Relaxed structures from a DFT study of these cases:
- an O vacancy with 2 N in place of 2 O beside it near the interface of amorphous Al2O3 on amorphous InGaZnO4
- an O vacancy near the interface of amorphous Al2O3 on amorphous InGaZnO4

They can include metastable forms and reference structures, such as a clean host or a free molecule. Learned potentials proposed many of the starting structures, and made any amorphous part.

A periodic cell (Al52Ga20In20N2O155Zn20, charge +3, net moment 1 μB), relaxed in r2SCAN:
269
Lattice="11 0 0 0 11 0 0 0 25.6374" pbc="T T T"
Ga 8.284 3.733 0.082
O 7.588 9.45 0.225
O 0.307 9.896 0.233
In 2.629 3.989 0.454
O 5.717 7.176 0.625
Zn 6.848 0.138 0.742
Zn 3.522 0.563 0.714
In 9.435 9.092 1.038
O 5.809 3.239 1.141
O 8.991 5.239 1.126
Ga 5.714 5.302 1.063
In 3.624 7.543 1.097
O 1.443 7.719 1.141
In 0.011 6.16 1.209
O 3.865 5.398 1.355
O 2.983 2.239 1.642
Zn 0.148 2.905 1.589
O 9.188 3.055 1.591
O 3.342 9.831 1.627
O 0.28 0.987 1.677
Zn 1.468 9.63 1.844
O 0.931 4.52 2.224
O 5.754 0.295 2.385
O 8.764 10.605 2.433
Ga 5.821 2.146 2.549
O 9.626 7.526 2.543
O 6.408 5.602 2.852
Zn 8.409 5.876 2.982
Ga 10.335 0.305 3.07
O 4.298 7.744 3.128
Ga 2.822 2.097 3.454
Zn 8.906 2.958 3.533
O 0.367 9.748 3.487
In 4.244 9.936 3.532
O 7.276 2.076 3.638
O 1.044 6.791 3.718
O 4.598 2.745 3.83
Zn 4.937 4.773 3.9
Ga 1.342 4.951 3.99
Ga 10.694 8.009 3.999
In 7.342 10.95 4.074
O 2.859 0.422 4.154
O 9.337 4.641 4.277
Zn 2.852 7.203 4.314
O 10.12 1.513 4.438
O 1.634 3.087 4.41
In 5.992 7.385 4.353
O 3.195 5.273 4.603
O 5.977 9.456 4.568
Zn 1.565 10.242 5.018
O 7.886 6.983 5.052
O 2.937 8.909 5.185
Ga 5.576 2.524 5.49
O 6.11 4.298 5.487
O 8.685 10.114 5.495
Zn 0.068 3.073 5.656
O 6.503 1.009 5.787
O 10.622 8.208 5.804
O 0.803 5.013 5.902
In 8.222 5.06 5.959
O 5.033 6.932 6.21
In 9.741 0.62 6.407
In 2.705 4.153 6.419
O 3.99 2.393 6.506
In 8.622 8.315 6.646
O 0.794 10.821 6.728
Zn 0.234 6.61 6.776
O 9.629 2.691 6.957
In 3.824 8.382 7.015
Zn 2.551 1.015 7.109
O 1.363 2.637 7.191
Zn 5.582 5.447 7.362
O 9.338 6.376 7.409
O 4.128 10.492 7.386
In 6.269 10.88 7.456
O 1.716 7.744 7.664
O 7.336 4.496 7.761
Ga 0.761 9.342 7.876
O 8.336 0.48 8.017
O 7.013 8.977 7.954
O 3.964 4.53 8.077
O 5.985 1.855 8.436
In 7.98 2.596 8.377
Ga 4.33 2.708 8.422
O 10.053 9.092 8.602
In 0.142 3.056 8.834
O 3.149 1.327 9.048
Zn 8.414 5.592 9.011
O 4.181 8.487 9.131
O 5.908 6.128 9.28
Ga 3.764 10.406 9.291
O 1.871 9.844 9.352
O 10.726 1.161 9.636
O 9.301 3.852 9.561
Zn 2.239 7.71 9.665
In 6.229 8.153 9.708
In 9.133 10.884 9.841
O 1.663 3.932 9.947
Ga 9.976 7.943 10.135
O 8.286 7.152 10.213
Zn 1.334 0.434 10.276
O 4.66 3.291 10.345
Ga 4.694 5.231 10.321
O 5.321 10.715 10.3
O 0.475 6.967 10.417
Zn 5.889 1.549 10.457
O 7.856 1.532 10.497
O 3.192 6.365 10.715
Ga 2.872 2.946 10.983
O 9.775 9.47 11.275
In 8.955 2.971 11.546
O 2.264 1.347 11.575
In 1.259 5.299 11.552
O 3.298 9.236 11.841
Zn 7.448 6.412 11.935
O 5.87 8.42 11.942
O 5.413 5.846 12.008
Ga 4.192 7.443 11.982
O 10.838 3.426 12.071
Zn 4.881 10.374 12.265
O 2.921 4.121 12.419
O 8.169 4.707 12.359
O 4.494 1.243 12.934
Ga 9.812 8.891 13.048
O 8.273 7.822 13.18
Ga 2.53 1.328 13.383
N 7.932 1.769 13.391
Zn 4.429 4.766 13.433
O 0.541 8.191 13.428
Ga 2.295 9.009 13.385
O 0.517 5.43 13.548
O 3.246 7.234 13.511
Ga 5.991 1.903 13.806
Al 0.029 3.751 13.787
Ga 6.654 8.482 13.771
O 6.092 3.73 13.968
Al 7.818 4.282 14.007
O 1.758 10.747 13.955
O 6.217 10.238 14.062
N 1.315 2.47 14.252
O 9.626 9.982 14.503
Al 0.628 6.808 14.591
O 9.417 3.632 14.71
In 9.217 1.009 14.963
O 7.509 5.672 15.024
O 5.763 7.618 15.231
O 3.129 9.093 15.161
O 4.216 5.608 15.312
Al 3.663 7.394 15.325
O 5.484 1.479 15.577
O 10.214 7.167 15.571
O 1.981 6.621 15.667
Al 6.181 10.874 15.73
Al 2.035 10.338 15.755
O 3.143 3.335 15.861
Al 5.889 5.734 15.883
Al 9.912 8.941 15.952
Al 1.452 2.43 16.14
Al 2.474 4.96 16.108
O 0.698 4.165 16.23
Al 8.643 6.503 16.153
O 7.842 0.13 16.317
O 10.593 1.809 16.339
O 8.27 8.302 16.338
O 2.349 0.928 16.359
O 0.493 9.626 16.408
Al 4.661 2.758 16.546
Al 9.922 3.517 16.643
O 5.819 4.123 16.812
O 5.523 9.702 16.837
Al 6.614 8.267 16.956
O 8.955 5.025 17.12
O 8.122 2.652 17.172
O 6.799 6.449 17.336
O 3.99 7.551 17.303
Al 7.38 4.162 17.623
O 2.742 10.062 17.718
Al 7.911 1.043 17.84
O 2.595 5.134 17.871
Al 4.203 9.2 17.883
O 4.29 1.939 18.039
O 1.546 2.484 18.107
Al 0.993 9.502 18.144
Al 2.662 0.969 18.216
Al 2.789 6.788 18.379
O 10.304 3.403 18.508
O 1.412 7.843 18.547
Al 1.196 4.238 18.611
O 6.481 0.474 18.7
O 6.842 8.498 18.737
O 10.254 9.02 18.659
O 9.367 0.736 18.78
Al 10.917 1.73 18.782
O 0.911 0.151 18.879
O 0.142 5.643 18.887
Al 7.268 6.769 19.132
O 7.525 4.638 19.312
Al 9.495 4.944 19.261
O 8.995 6.737 19.296
Al 10.744 7.344 19.279
Al 5.11 1.424 19.542
O 4.606 9.262 19.657
Al 9.509 10.223 19.704
Al 6.417 9.921 19.843
O 3.385 0.736 19.946
O 3.518 6.689 19.988
O 1.921 4.195 20.337
O 6.014 6.337 20.311
O 0.475 1.859 20.528
O 5.996 2.758 20.451
O 8.024 10.153 20.564
Al 0.998 0.132 20.773
Al 6.191 4.577 20.756
Al 4.911 7.693 20.774
O 2.029 9.655 20.838
O 5.644 0.295 20.973
O 9.802 4.62 20.989
O 0.14 7.382 21.003
Al 3.736 10.278 21.026
Al 2.991 5.415 21.076
O 10.456 10.336 21.135
Al 1.351 2.977 21.495
O 6.266 8.711 21.494
O 4.429 4.52 21.635
Al 6.61 1.655 21.774
Al 0.11 5.72 21.848
Al 1.661 8.098 21.778
O 3.675 8.326 21.986
O 1.906 6.262 22.176
Al 7.645 9.549 22.173
O 8.261 2.256 22.259
O 7.209 4.794 22.28
Al 8.865 4.072 22.396
O 2.734 2.392 22.49
O 1.043 0.372 22.586
O 0.554 3.991 22.655
O 3.887 10.884 22.801
Al 4.178 3.306 22.894
Al 10.641 10.166 22.901
O 9.101 9.022 23.026
O 7.136 0.075 23.134
O 5.621 2.284 23.141
O 9.889 5.939 23.123
Al 2.5 0.819 23.337
O 0.778 8.768 23.293
O 5.075 6.485 23.505
Al 6.603 5.755 23.65
Al 4.186 7.949 23.622
Al 5.386 10.854 23.75
Al 8.488 1.337 23.792
Al 9.341 7.42 23.791
O 9.97 0.433 24.183
O 9.325 3.627 24.154
O 7.63 7.119 24.203
O 5.423 9.139 24.237
Al 0.097 3.965 24.318
O 4.09 3.47 24.655
O 2.886 8.057 24.776
O 2.151 0.542 24.998
Al 5.705 2.614 25.031
Al 1.095 8.369 25.026
O 6.689 4.614 25.057
O 7.532 1.941 25.203
Al 6.594 8.194 25.172
O 5.209 0.793 25.272
O 0.553 2.566 25.291
O 1.017 5.141 25.252
O 10.284 7.625 25.295
Al 0.415 0.739 25.454

A periodic cell (Al52Ga20In20N2O155Zn20, charge +3, net moment 1 μB), relaxed in r2SCAN:
269
Lattice="11 0 0 0 11 0 0 0 25.6374" pbc="T T T"
Ga 8.261 3.728 0.102
O 7.567 9.468 0.207
O 0.273 9.907 0.227
In 2.595 3.978 0.493
Zn 6.84 0.159 0.733
Zn 3.497 0.568 0.693
O 5.719 7.192 0.666
In 9.408 9.094 1.036
Ga 5.692 5.306 1.081
In 3.602 7.542 1.072
O 1.418 7.733 1.14
O 5.796 3.224 1.157
O 8.998 5.214 1.161
In 0.017 6.151 1.228
O 3.843 5.407 1.329
Zn 0.096 2.888 1.607
O 9.134 3.014 1.616
O 3.336 9.84 1.61
O 0.276 0.974 1.69
O 3.004 2.221 1.667
Zn 1.46 9.653 1.824
O 0.946 4.473 2.229
O 5.778 0.299 2.391
O 8.756 10.621 2.426
O 9.643 7.524 2.521
Ga 5.817 2.143 2.574
O 6.403 5.561 2.862
Zn 8.434 5.853 3.023
Ga 10.334 0.283 3.09
O 4.298 7.722 3.089
Ga 2.854 2.056 3.477
O 0.389 9.738 3.483
In 4.251 9.902 3.51
Zn 8.903 2.914 3.571
O 7.229 2.09 3.745
O 1.037 6.716 3.699
O 4.619 2.706 3.898
Zn 4.985 4.726 3.971
Ga 1.344 4.88 4.019
Ga 10.73 7.989 3.966
In 7.348 10.931 4.104
O 2.905 0.394 4.2
Zn 2.859 7.139 4.244
O 9.396 4.593 4.283
In 6.023 7.349 4.282
O 1.658 3.027 4.439
O 10.132 1.502 4.456
O 5.999 9.411 4.511
O 3.215 5.218 4.599
O 7.934 6.911 4.956
Zn 1.586 10.208 5.031
O 2.934 8.844 5.122
O 8.784 10.077 5.398
Ga 5.703 2.467 5.52
O 6.189 4.261 5.525
Zn 0.186 2.99 5.748
O 10.661 8.159 5.768
O 6.612 0.953 5.913
O 0.877 4.949 5.951
In 8.293 5.023 5.967
O 5.078 6.838 6.125
In 9.773 0.566 6.405
In 2.824 4.127 6.45
In 8.659 8.264 6.533
O 4.155 2.391 6.622
O 0.837 10.801 6.736
Zn 0.282 6.577 6.753
In 3.886 8.311 6.908
Zn 2.751 0.968 7.096
O 9.787 2.623 7.07
O 1.547 2.598 7.285
Zn 5.687 5.409 7.342
O 4.154 10.419 7.289
O 9.385 6.346 7.378
O 1.751 7.709 7.613
In 6.352 10.837 7.608
O 7.057 8.843 7.745
O 7.454 4.42 7.786
Ga 0.853 9.331 7.885
O 8.457 0.422 8.059
O 4.054 4.549 8.123
In 8.108 2.552 8.486
Ga 4.443 2.704 8.581
O 10.164 9.088 8.642
O 6.103 1.866 8.653
In 0.256 3.057 8.872
Zn 8.502 5.569 9.012
O 4.205 8.318 9.021
O 3.349 1.176 9.118
O 6.028 6.14 9.241
Ga 3.896 10.222 9.194
O 1.98 9.798 9.348
Zn 2.295 7.627 9.572
In 6.336 8.189 9.607
O 9.435 3.855 9.674
O 10.972 1.191 9.789
O 5.726 10.361 9.769
In 9.403 10.874 9.847
Zn 1.702 0.544 10.145
O 1.638 3.915 10.177
Ga 4.731 5.285 10.211
O 8.367 7.139 10.202
Ga 10.055 7.928 10.152
O 4.574 3.426 10.404
O 0.554 6.95 10.407
Zn 6.183 1.189 10.537
O 8.14 1.458 10.521
O 3.243 6.371 10.731
Ga 2.948 3.053 11.223
O 9.836 9.425 11.31
O 2.46 1.356 11.728
In 9.113 2.933 11.653
In 1.367 5.431 11.672
O 3.439 9.295 11.813
Zn 7.518 6.373 11.885
Ga 4.302 7.458 11.944
O 5.482 5.859 11.96
O 5.954 8.434 11.965
O 5.351 1.162 12.237
O 0.001 3.175 12.44
O 8.301 4.704 12.411
Zn 5.03 10.287 12.399
O 2.849 4.177 12.67
Ga 9.826 8.85 13.065
Ga 1.464 1.25 13.187
O 8.32 7.739 13.206
Ga 2.324 8.966 13.286
N 8.154 1.825 13.424
Zn 4.511 4.794 13.388
O 3.281 7.245 13.437
O 0.559 8.146 13.375
O 0.31 5.49 13.502
Ga 6.231 1.904 13.646
Ga 6.716 8.412 13.801
O 6.1 3.728 13.914
O 1.579 10.591 13.858
Al 7.783 4.325 14.029
Al 10.917 3.877 14.141
O 6.282 10.164 14.089
N 0.363 2.025 14.365
O 9.572 9.914 14.524
Al 0.564 6.83 14.583
In 9.469 0.99 14.919
O 9.25 3.719 14.912
O 7.442 5.717 15.042
O 3.128 9.131 15.075
O 5.714 7.614 15.246
O 5.446 1.461 15.335
O 4.171 5.62 15.286
Al 3.648 7.427 15.277
O 1.965 6.649 15.581
O 10.186 7.18 15.614
O 3.052 3.301 15.735
Al 1.981 10.327 15.67
Al 6.228 10.908 15.693
O 0.676 4.192 15.856
Al 5.824 5.756 15.888
Al 2.477 4.971 15.996
Al 9.851 8.943 16.008
Al 1.341 2.479 16.138
Al 8.611 6.512 16.148
O 2.184 0.952 16.238
O 7.879 0.258 16.271
Al 4.619 2.727 16.354
O 8.198 8.285 16.358
O 0.456 9.639 16.369
O 10.505 1.871 16.667
Al 9.657 3.494 16.77
O 5.737 4.114 16.75
O 5.519 9.748 16.809
Al 6.535 8.257 16.963
O 8.871 5.099 17.21
O 8.008 2.76 17.339
O 3.933 7.606 17.264
O 6.68 6.422 17.387
O 2.718 10.133 17.624
Al 7.224 4.288 17.687
Al 7.887 1.088 17.837
O 2.474 5.171 17.773
Al 4.169 9.26 17.837
O 4.287 1.895 17.863
O 1.549 2.585 18.038
Al 2.623 1.023 18.122
Al 0.964 9.566 18.093
Al 2.72 6.82 18.323
O 10.309 3.515 18.532
O 1.38 7.921 18.526
O 10.202 9.082 18.595
O 6.454 0.496 18.668
Al 10.868 1.771 18.659
Al 1.163 4.288 18.68
O 6.761 8.511 18.738
O 0.894 0.207 18.817
O 9.31 0.787 18.819
O 0.122 5.728 18.903
Al 7.211 6.798 19.183
Al 9.458 5.038 19.264
O 8.951 6.822 19.322
Al 10.711 7.425 19.28
Al 5.085 1.492 19.44
O 7.445 4.752 19.369
O 4.537 9.328 19.626
Al 9.46 10.261 19.688
O 3.36 0.853 19.848
Al 6.365 9.959 19.825
O 3.456 6.701 19.93
O 1.904 4.224 20.346
O 0.457 1.911 20.447
O 5.936 2.82 20.405
O 5.944 6.407 20.369
O 7.977 10.158 20.547
Al 0.954 0.192 20.73
Al 4.821 7.76 20.742
Al 6.126 4.64 20.796
O 2.047 9.754 20.841
O 5.574 0.36 20.917
O 9.759 4.68 20.98
O 0.12 7.462 20.998
Al 3.736 10.448 20.954
Al 2.951 5.468 21.08
O 10.438 10.352 21.097
Al 1.301 2.993 21.489
O 6.168 8.793 21.483
Al 6.545 1.715 21.745
O 4.381 4.571 21.659
Al 0.064 5.774 21.841
Al 1.653 8.16 21.777
O 3.598 8.252 21.995
O 8.211 2.292 22.244
O 1.839 6.283 22.169
Al 7.59 9.571 22.16
O 7.169 4.825 22.301
Al 8.84 4.121 22.402
O 2.697 2.423 22.483
O 0.982 0.452 22.55
O 0.486 3.999 22.646
O 3.856 10.916 22.767
Al 4.128 3.348 22.914
Al 10.605 10.203 22.875
O 9.059 9.047 22.997
O 7.076 0.096 23.106
O 5.585 2.341 23.127
O 9.833 5.974 23.103
Al 2.455 0.839 23.316
O 0.758 8.829 23.284
O 5.034 6.468 23.602
Al 4.143 7.93 23.624
Al 6.575 5.764 23.689
Al 5.343 10.845 23.742
Al 8.44 1.352 23.766
Al 9.299 7.453 23.786
O 9.926 0.448 24.163
O 9.29 3.657 24.162
O 7.594 7.144 24.204
O 5.373 9.136 24.235
Al 0.069 3.959 24.323
O 4.048 3.462 24.679
O 2.84 8.068 24.77
O 2.116 0.548 24.977
Al 5.672 2.617 25.036
Al 1.052 8.386 25.018
O 6.673 4.623 25.09
O 7.5 1.945 25.191
Al 6.555 8.207 25.182
O 5.18 0.796 25.253
O 0.506 2.562 25.304
O 0.991 5.133 25.258
O 10.262 7.635 25.278
Al 0.381 0.74 25.454

A periodic cell (Al52Ga20In20N2O155Zn20, charge +4), relaxed in r2SCAN:
269
Lattice="11 0 0 0 11 0 0 0 25.6374" pbc="T T T"
O 7.583 9.494 0.244
Ga 8.302 3.786 0.294
O 0.297 9.929 0.252
In 2.603 3.975 0.526
Zn 6.992 0.269 0.74
Zn 3.574 0.575 0.728
O 5.713 7.189 0.66
Ga 5.702 5.309 1.099
O 8.993 5.34 1.124
In 3.596 7.537 1.08
In 9.428 9.114 1.054
O 5.865 3.257 1.196
In 10.989 6.168 1.215
O 1.421 7.742 1.155
O 3.853 5.406 1.374
O 9.126 2.776 1.639
O 3.357 9.836 1.616
O 3.093 2.236 1.691
Zn 0.045 2.909 1.655
O 0.41 0.989 1.756
Zn 1.48 9.669 1.857
O 0.948 4.487 2.236
O 5.83 0.323 2.397
O 8.775 10.678 2.423
O 9.654 7.575 2.544
Ga 5.791 2.161 2.601
O 6.402 5.579 2.888
Zn 8.454 5.863 2.969
Ga 10.355 0.328 3.091
O 4.306 7.724 3.098
Ga 2.841 2.065 3.485
Zn 8.868 2.909 3.539
O 0.392 9.764 3.509
In 4.274 9.913 3.505
O 1.029 6.734 3.741
O 7.164 2.15 3.842
O 4.595 2.736 3.927
Zn 4.952 4.749 3.958
Ga 1.324 4.892 4.03
Ga 10.73 8.023 3.99
In 7.349 10.961 4.11
O 2.931 0.405 4.206
Zn 2.856 7.153 4.239
O 9.381 4.59 4.26
In 6.04 7.363 4.276
O 10.123 1.52 4.486
O 1.656 3.035 4.463
O 6.008 9.426 4.525
O 3.195 5.236 4.624
O 7.945 6.929 4.964
Zn 1.607 10.238 5.028
O 2.941 8.861 5.109
O 8.777 10.073 5.389
Ga 5.705 2.472 5.516
O 6.146 4.294 5.553
Zn 0.168 2.987 5.761
O 10.655 8.171 5.8
In 8.291 5.043 5.936
O 6.606 0.961 5.956
O 0.847 4.94 5.964
O 5.08 6.852 6.118
In 9.773 0.548 6.401
In 2.805 4.116 6.451
In 8.65 8.274 6.539
O 4.142 2.395 6.65
O 0.847 10.812 6.741
Zn 0.262 6.572 6.753
In 3.882 8.318 6.891
Zn 2.712 0.969 7.136
O 9.803 2.591 7.121
O 1.541 2.616 7.335
Zn 5.665 5.388 7.292
O 4.121 10.422 7.316
O 9.356 6.334 7.397
O 1.755 7.715 7.582
In 6.315 10.82 7.617
O 7.454 4.376 7.744
O 7.042 8.839 7.749
Ga 0.84 9.325 7.865
O 8.439 0.392 8.049
O 4.037 4.55 8.163
In 8.064 2.498 8.444
Ga 4.391 2.675 8.603
O 10.141 9.067 8.602
O 6.058 1.853 8.683
In 0.204 3.001 8.906
Zn 8.415 5.541 8.999
O 4.204 8.293 9.011
O 3.305 1.151 9.178
O 6.041 6.103 9.184
Ga 3.86 10.198 9.215
O 1.948 9.777 9.366
Zn 2.287 7.639 9.526
In 6.33 8.161 9.588
O 9.336 3.793 9.715
O 10.969 1.14 9.825
O 5.689 10.329 9.792
In 9.391 10.841 9.829
Ga 4.695 5.252 10.116
Ga 10.028 7.89 10.094
O 8.344 7.099 10.203
Zn 1.687 0.498 10.269
O 1.51 3.835 10.32
O 0.546 6.935 10.323
O 4.502 3.406 10.43
Zn 6.105 1.153 10.547
O 8.061 1.361 10.509
O 3.235 6.365 10.683
Ga 2.907 3.019 11.3
O 9.802 9.374 11.262
In 8.834 2.903 11.624
In 1.43 5.522 11.623
O 3.455 9.261 11.768
O 2.458 1.33 11.854
O 5.47 5.842 11.879
Zn 7.513 6.353 11.918
Ga 4.332 7.434 11.897
O 5.973 8.414 11.98
O 5.301 1.133 12.267
Zn 5.065 10.242 12.379
O 10.789 2.952 12.512
O 8.265 4.697 12.46
O 2.792 4.19 12.717
Ga 9.842 8.825 13.008
O 8.337 7.708 13.231
O 0.536 8.007 13.235
Ga 2.283 8.876 13.173
Zn 4.493 4.812 13.329
Ga 1.645 1.076 13.433
O 0.301 5.45 13.399
O 3.298 7.199 13.39
N 8.046 2.147 13.574
N 0.121 2.192 13.624
Ga 6.15 1.916 13.674
O 1.275 10.348 13.692
Ga 6.737 8.392 13.812
O 5.967 3.746 13.948
Al 7.778 4.105 14.064
O 6.321 10.149 14.089
Al 10.908 3.975 14.203
Al 0.573 6.782 14.508
O 9.544 9.92 14.459
In 9.344 1.009 14.807
O 9.365 3.956 15.024
O 3.082 9.139 14.973
O 7.431 5.593 15.06
Al 3.646 7.437 15.243
O 5.718 7.586 15.239
O 2.032 1.059 15.304
O 4.176 5.627 15.313
O 5.461 1.425 15.399
O 1.965 6.629 15.521
O 10.21 7.167 15.545
Al 1.884 10.295 15.523
O 0.882 4.13 15.711
Al 6.262 10.88 15.689
O 3.161 3.269 15.894
Al 5.838 5.692 15.881
Al 9.807 8.924 15.922
Al 2.569 4.968 15.973
Al 8.655 6.43 16.059
Al 1.478 2.489 16.171
O 7.921 0.249 16.263
O 8.198 8.211 16.325
O 10.596 1.917 16.387
O 0.396 9.682 16.351
Al 4.704 2.678 16.457
Al 9.669 3.475 16.766
O 5.771 4.071 16.812
O 5.538 9.733 16.793
Al 6.524 8.207 16.957
O 3.845 7.711 17.211
O 8.067 2.77 17.34
O 8.919 5.122 17.28
O 6.637 6.38 17.412
O 2.717 10.431 17.395
Al 7.261 4.318 17.714
Al 7.936 1.091 17.831
O 2.453 5.203 17.754
Al 4.105 9.375 17.751
O 4.301 1.838 17.968
O 1.612 2.44 17.985
Al 0.889 9.616 18.065
Al 2.709 6.87 18.304
Al 2.693 1.034 18.423
O 10.449 3.506 18.465
O 1.404 8.015 18.514
O 10.204 9.125 18.646
O 6.512 0.511 18.657
Al 1.177 4.347 18.695
O 6.773 8.501 18.72
O 9.396 0.813 18.783
Al 10.942 1.769 18.756
O 0.958 0.191 18.896
O 0.139 5.782 18.896
Al 7.219 6.805 19.195
Al 9.468 5.09 19.255
Al 10.707 7.473 19.313
O 7.502 4.742 19.399
O 8.96 6.858 19.366
Al 5.179 1.488 19.535
O 4.498 9.37 19.547
Al 9.481 10.307 19.74
Al 6.379 9.946 19.8
O 3.457 6.714 19.899
O 3.368 0.894 20.04
O 1.932 4.219 20.333
O 5.943 6.38 20.353
O 0.526 1.926 20.477
O 6.025 2.788 20.478
O 7.984 10.192 20.54
Al 4.834 7.758 20.695
Al 1.001 0.188 20.825
Al 6.167 4.62 20.833
O 5.589 0.321 20.899
O 2.079 9.759 20.898
O 9.823 4.692 20.953
O 0.138 7.484 21.023
Al 3.796 10.411 21.044
Al 2.987 5.477 21.067
O 10.449 10.413 21.151
O 6.183 8.788 21.404
Al 1.35 3.015 21.536
O 4.402 4.566 21.647
Al 1.673 8.186 21.814
Al 6.627 1.646 21.872
Al 0.086 5.792 21.857
O 3.648 8.271 21.985
O 1.865 6.291 22.154
Al 7.568 9.612 22.163
O 8.293 2.345 22.279
O 7.211 4.868 22.32
Al 8.89 4.208 22.41
O 2.729 2.467 22.542
O 1.023 0.489 22.604
O 0.492 4.019 22.666
O 3.894 10.933 22.821
Al 10.598 10.253 22.942
O 6.984 0.103 23.034
Al 4.174 3.388 22.959
O 9.052 9.084 23.011
O 9.794 5.954 23.095
O 5.638 2.411 23.161
O 0.765 8.861 23.299
Al 2.504 0.872 23.366
O 5.03 6.433 23.594
Al 4.169 7.916 23.632
Al 6.594 5.772 23.726
Al 9.292 7.472 23.79
Al 5.37 10.838 23.812
Al 8.74 1.749 23.907
O 10.009 0.541 24.229
O 9.345 3.569 24.217
O 7.593 7.172 24.214
O 5.393 9.116 24.249
Al 0.132 3.962 24.364
O 4.088 3.498 24.722
O 2.847 8.056 24.76
O 2.179 0.556 25.021
Al 1.065 8.403 25.037
Al 5.736 2.656 25.055
O 6.715 4.627 25.113
O 7.542 1.983 25.222
Al 6.582 8.232 25.225
O 5.233 0.828 25.287
O 1.018 5.174 25.259
O 10.284 7.668 25.255
O 0.606 2.595 25.361
Al 0.466 0.762 25.528
